Relaxed crystal structures

ZrNbRh6 (P63/mmc), relaxed in r2SCAN:
{"group": "P6_3/mmc", "cell": {"a": 5.526, "c": 8.951}, "sites": [["Zr", "2c", "1/3", "2/3", 0.25], ["Nb", "2a", 0, 0, 0], ["Rh", "6g", 0.5, 0, 0], ["Rh", "6h", 0.8304, 0.6608, 0.25]]}

Rh2NbAl (Fm-3m), relaxed in r2SCAN:
{"group": "Fm-3m", "cell": {"a": 6.207}, "sites": [["Nb", "4a", 0, 0, 0], ["Al", "4b", 0.5, 0.5, 0.5], ["Rh", "8c", 0.25, 0.25, 0.25]]}

NbRh2Zn (Fm-3m), relaxed in r2SCAN:
{"group": "Fm-3m", "cell": {"a": 6.164}, "sites": [["Nb", "4a", 0, 0, 0], ["Zn", "4b", 0.5, 0.5, 0.5], ["Rh", "8c", 0.25, 0.25, 0.25]]}

Rh2NbAl (P4/mmm), relaxed in r2SCAN:
{"group": "P4/mmm", "cell": {"a": 2.887, "c": 6.924}, "sites": [["Rh", "2g", 0, 0, 0.2757], ["Nb", "1c", 0.5, 0.5, 0], ["Al", "1d", 0.5, 0.5, 0.5]]}

Rh2NbSn (I4/mmm), relaxed in r2SCAN:
{"group": "I4/mmm", "cell": {"a": 4.111, "c": 7.633}, "sites": [["Nb", "2a", 0, 0, 0], ["Sn", "2b", 0, 0, 0.5], ["Rh", "4d", 0, 0.5, 0.25]]}

Nb3Rh4Sb4 (P-43m), relaxed in r2SCAN:
{"group": "P-43m", "cell": {"a": 6.153}, "sites": [["Nb", "3c", 0, 0.5, 0.5], ["Rh", "4e", 0.2625, 0.2625, 0.2625], ["Sb", "1b", 0.5, 0.5, 0.5], ["Sb", "3d", 0.5, 0, 0]]}

Nb5Rh6Sb6 (Cm), relaxed in r2SCAN:
{"group": "Cm", "cell": {"a": 7.526, "b": 13.058, "c": 7.516, "beta": 109.47}, "sites": [["Nb", "4b", 0, 0.3338, 0], ["Nb", "2a", 0.4971, 0, 0.5029], ["Nb", "4b", 0.5024, 0.3313, 0.5024], ["Rh", "2a", 0.1336, 0, 0.403], ["Rh", "2a", 0.599, 0, 0.8687], ["Rh", "4b", 0.1345, 0.1795, 0.8681], ["Rh", "4b", 0.1252, 0.3332, 0.3765], ["Sb", "2a", 0.7583, 0, 0.2449], ["Sb", "2a", 0.2325, 0, 0.769], ["Sb", "4b", 0.2421, 0.1613, 0.2438], ["Sb", "4b", 0.7631, 0.1557, 0.758]]}

NbRh4Ga3 (Pmmm), relaxed in r2SCAN:
{"group": "Pmmm", "cell": {"a": 2.989, "b": 4.382, "c": 8.689}, "sites": [["Nb", "1a", 0, 0, 0], ["Rh", "1f", 0.5, 0.5, 0], ["Ga", "2r", 0, 0.5, 0.2508], ["Rh", "2s", 0.5, 0, 0.26], ["Ga", "1c", 0, 0, 0.5], ["Rh", "1h", 0.5, 0.5, 0.5]]}

Rh2NbGa (I4/mmm), relaxed in r2SCAN:
{"group": "I4/mmm", "cell": {"a": 4.003, "c": 7.343}, "sites": [["Nb", "2a", 0, 0, 0], ["Ga", "2b", 0, 0, 0.5], ["Rh", "4d", 0, 0.5, 0.25]]}

NbRh4Ga3 (P21/m), relaxed in r2SCAN:
{"group": "P2_1/m", "cell": {"a": 4.448, "b": 5.811, "c": 8.886, "beta": 98.07}, "sites": [["Nb", "2e", 0.2327, 0.25, 0.1291], ["Ga", "2e", 0.2406, 0.75, 0.126], ["Rh", "4f", 0.7348, 0.997, 0.1297], ["Ga", "2e", 0.7427, 0.25, 0.3735], ["Ga", "2e", 0.741, 0.75, 0.3778], ["Rh", "4f", 0.2401, 0.9978, 0.379]]}

NbRh4Ga3 (C2/m), relaxed in r2SCAN:
{"group": "C2/m", "cell": {"a": 8.934, "b": 5.815, "c": 8.871, "beta": 98.14}, "sites": [["Nb", "4i", 0.8644, 0, 0.1285], ["Ga", "4i", 0.3735, 0, 0.1244], ["Rh", "8j", 0.1175, 0.2473, 0.1315], ["Ga", "4i", 0.1272, 0, 0.3808], ["Ga", "4i", 0.6341, 0, 0.3777], ["Rh", "8j", 0.3815, 0.2445, 0.3733]]}

Rh2NbIn (I4/mmm), relaxed in revTPSS:
{"group": "I4/mmm", "cell": {"a": 4.117, "c": 7.442}, "sites": [["Nb", "2a", 0, 0, 0], ["In", "2b", 0, 0, 0.5], ["Rh", "4d", 0, 0.5, 0.25]]}

Rh2NbAl (I4/mmm), relaxed in revTPSS:
{"group": "I4/mmm", "cell": {"a": 4.025, "c": 7.221}, "sites": [["Nb", "2a", 0, 0, 0], ["Al", "2b", 0, 0, 0.5], ["Rh", "4d", 0, 0.5, 0.25]]}

NbRh3Ga2 (P21/m), relaxed in r2SCAN:
{"group": "P2_1/m", "cell": {"a": 4.516, "b": 5.752, "c": 13.532, "beta": 100.58}, "sites": [["Nb", "2e", 0.2374, 0.25, 0.0845], ["Ga", "2e", 0.2348, 0.75, 0.086], ["Rh", "4f", 0.7364, 0.9999, 0.0848], ["Nb", "2e", 0.7133, 0.75, 0.2553], ["Ga", "2e", 0.7206, 0.25, 0.2544], ["Rh", "4f", 0.2162, 0.0028, 0.2547], ["Ga", "2e", 0.2379, 0.75, 0.416], ["Ga", "2e", 0.2356, 0.25, 0.4187], ["Rh", "4f", 0.735, 0.002, 0.4203]]}

NbRh3Ga2 (P4/mmm), relaxed in r2SCAN:
{"group": "P4/mmm", "cell": {"a": 2.909, "c": 10.072}, "sites": [["Nb", "1a", 0, 0, 0], ["Rh", "1d", 0.5, 0.5, 0.5], ["Rh", "2h", 0.5, 0.5, 0.1905], ["Ga", "2g", 0, 0, 0.3423]]}

NbRh3Ga2 (P4/nmm), relaxed in r2SCAN:
{"group": "P4/nmm", "origin": 2, "cell": {"a": 4.051, "c": 10.499}, "sites": [["Rh", "2a", 0.75, 0.25, 0], ["Rh", "4f", 0.75, 0.25, 0.341], ["Nb", "2c", 0.25, 0.25, 0.1733], ["Ga", "2c", 0.25, 0.25, 0.828], ["Ga", "2c", 0.25, 0.25, 0.5023]]}
